Relaxed surfaces of RbO3 (P21/c)

Miller indices refer to the conventional cell with roughly a = 6.4 Å, b = 5.9 Å, c = 8.7 Å, beta = 122.5°. A slab's termination, or an adsorbate's site, needn't be the most stable one. Unless it was free, the lattice is the bulk crystal's, which may come from another functional.

A (001) slab (24 O and 8 Rb atoms, net moment 2 μB), relaxed in r2SCAN with the first 12 atoms held:
32
Lattice="5.9395 0 0 0 6.4302 0 0 0 29.9714" pbc="T T F"
O 5.556 5.687 12.25
O 4.702 6.422 12.98
Rb 4.422 3.021 13.171
O 1.488 2.266 13.404
O 4.451 5.893 14.196
Rb 1.518 5.139 14.429
O 1.238 1.738 14.621
O 0.384 2.472 15.351
O 3.353 3.337 15.95
O 4.207 4.071 16.68
Rb 4.488 0.67 16.871
O 1.481 6.346 17.104
O 5.56 1.143 7.903
O 5.843 2.327 8.061
Rb 4.562 4.847 9.439
O 1.558 4.774 9.635
O 4.292 1.041 10.058
O 4.563 2.266 10.384
Rb 1.401 1.118 10.706
O 1.708 4.213 10.855
O 2.589 4.864 11.636
O 4.445 3.552 17.904
Rb 1.432 2.816 18.082
O 1.739 5.831 18.327
O 2.594 0.144 19.046
O 5.525 0.932 19.642
O 4.669 1.637 20.401
Rb 4.475 4.686 20.633
O 1.498 3.736 20.734
Rb 1.607 1.036 21.665
O 4.544 1.157 21.66
O 1.543 4.682 21.667

A (10-1) slab (24 O and 8 Rb atoms), relaxed in r2SCAN:
32
Lattice="5.9395 0 0 0 7.6001 0 0 0 27.0956" pbc="T T F"
O 1.365 2.921 7.978
Rb 1.362 6.849 8.37
O 0.534 1.989 8.452
O 1.496 3.984 8.813
O 4.374 6.614 8.903
O 3.396 0.988 9.382
Rb 4.419 3.791 9.522
O 4.405 0.15 9.638
O 1.759 5.832 11.111
Rb 1.544 2.23 11.335
O 2.613 4.976 11.689
O 1.49 6.919 11.869
O 4.475 2.272 12.128
O 5.57 4.224 12.327
Rb 4.495 6.995 12.632
O 4.734 3.349 12.902
O 1.212 1.333 14.2
Rb 1.447 5.288 14.469
O 0.374 0.458 14.772
O 1.47 2.41 14.975
O 4.451 5.36 15.234
O 3.332 7.306 15.409
Rb 4.402 2.45 15.767
O 4.186 6.451 15.988
O 1.542 4.508 17.454
Rb 1.524 0.881 17.577
O 2.55 3.675 17.732
O 1.566 5.656 18.171
O 4.448 0.69 18.286
O 5.408 2.686 18.651
Rb 4.581 5.426 18.724
O 4.576 1.753 19.122

A (11-2) slab (36 O and 12 Rb atoms, net moment 0.2 μB), relaxed in r2SCAN with the first 18 atoms held:
48
Lattice="8.7535 0 0 -2.7597 9.2425 0 0 0 25.8959" pbc="T T F"
Rb -1.285 8.837 10.959
O 0.408 6.478 11.444
O 5.009 1.363 11.784
O 3.89 0.855 12.325
Rb 0.9 3.654 12.308
Rb 3.942 8.246 12.269
O 6.551 5.694 12.616
O 6.511 6.953 13.08
O 0.039 1.005 13.233
O 3.031 5.63 13.238
O 4.108 0.206 13.488
O 7.11 4.825 13.484
O 3.629 3.501 13.642
O 3.589 4.76 14.106
O 0.256 0.356 14.397
Rb 0.486 6.8 14.413
Rb 6.198 2.208 14.452
O 5.131 9.091 14.937
O -2.331 7.881 8.272
O 5.28 7.499 8.828
Rb 4.911 0.972 8.901
Rb -0.622 5.633 8.869
O 1.977 2.95 9.04
O 6.606 3.286 9.24
O 7.783 1.362 9.292
O 1.785 4.202 9.46
O 1.295 7.755 9.82
O 2.556 2.163 9.984
O 5.445 6.938 10.069
O 7.049 3.508 10.44
O 8.103 1.63 10.453
Rb 4.372 4.339 10.926
O 1.529 7.004 10.914
O 0.994 3.966 15.271
Rb 2.706 1.523 15.734
Rb 5.717 6.226 15.765
O -0.057 3.42 15.92
O 2.555 8.093 16.263
O 5.216 0.144 16.564
O 4.609 3.725 16.729
O -1.282 8.331 16.888
O 0.312 2.75 17.042
O 3.382 7.394 17.089
O -0.322 6.331 17.223
Rb 2.146 4.905 17.741
O -0.527 7.56 17.708
Rb 7.776 0.405 17.794
O 4.385 3.062 17.835

A (11-1) slab (36 O and 12 Rb atoms), relaxed in r2SCAN:
48
Lattice="7.6001 0 0 -1.4631 8.6304 0 0 0 28.6807" pbc="T T F"
O 1.213 8.191 8.251
Rb 5.3 8.12 8.485
O 2.527 8.343 8.497
O 1.901 0.444 8.902
O 4.824 5.379 9.318
O 0.185 2.901 9.507
Rb 3.897 2.501 9.72
O 6.811 2.096 9.975
O -0.909 6.258 10.25
O 5.726 5.321 10.313
O 1.115 3.192 10.434
Rb 2.087 6.047 10.459
O 4.242 7.955 11.24
O 4.891 0.353 11.506
Rb 0.865 0.336 11.712
O 2.274 8.613 12.107
O 3.814 4.11 12.232
Rb 6.754 3.747 12.626
O 2.751 3.723 12.968
O 1.888 4.72 13.218
O 6.484 0.906 13.801
Rb 3.902 6.733 13.919
O 0.228 7.035 13.895
O -0.823 6.29 14.297
O 0.822 1.883 14.381
O 7.37 1.138 14.782
Rb 3.697 1.44 14.757
O 1.114 7.267 14.875
O 5.711 3.453 15.46
O 4.848 4.45 15.709
Rb 0.845 4.426 16.051
O 3.784 4.063 16.445
O 3.862 8.189 16.571
Rb -0.866 7.838 16.964
O 2.706 7.821 17.17
O 3.356 0.219 17.438
Rb 5.511 2.126 18.217
O 6.483 4.982 18.242
O 0.907 1.916 18.429
O 1.872 2.853 18.365
O 0.786 6.078 18.703
Rb 3.701 5.674 18.955
O -0.188 5.272 19.171
O 2.774 2.795 19.361
O 5.697 7.731 19.774
Rb 2.297 0.054 20.192
O 3.607 8.461 20.182
O 4.921 8.614 20.426
